Relaxed crystal structures

LaNi2SbAs (P4/nmm), relaxed in r2SCAN:
{"group": "P4/nmm", "origin": 2, "cell": {"a": 4.392, "c": 9.693}, "sites": [["La", "2c", 0.25, 0.25, 0.2616], ["Ni", "2a", 0.75, 0.25, 0], ["Ni", "2c", 0.25, 0.25, 0.6009], ["Sb", "2c", 0.25, 0.25, 0.8667], ["As", "2b", 0.75, 0.25, 0.5]]}
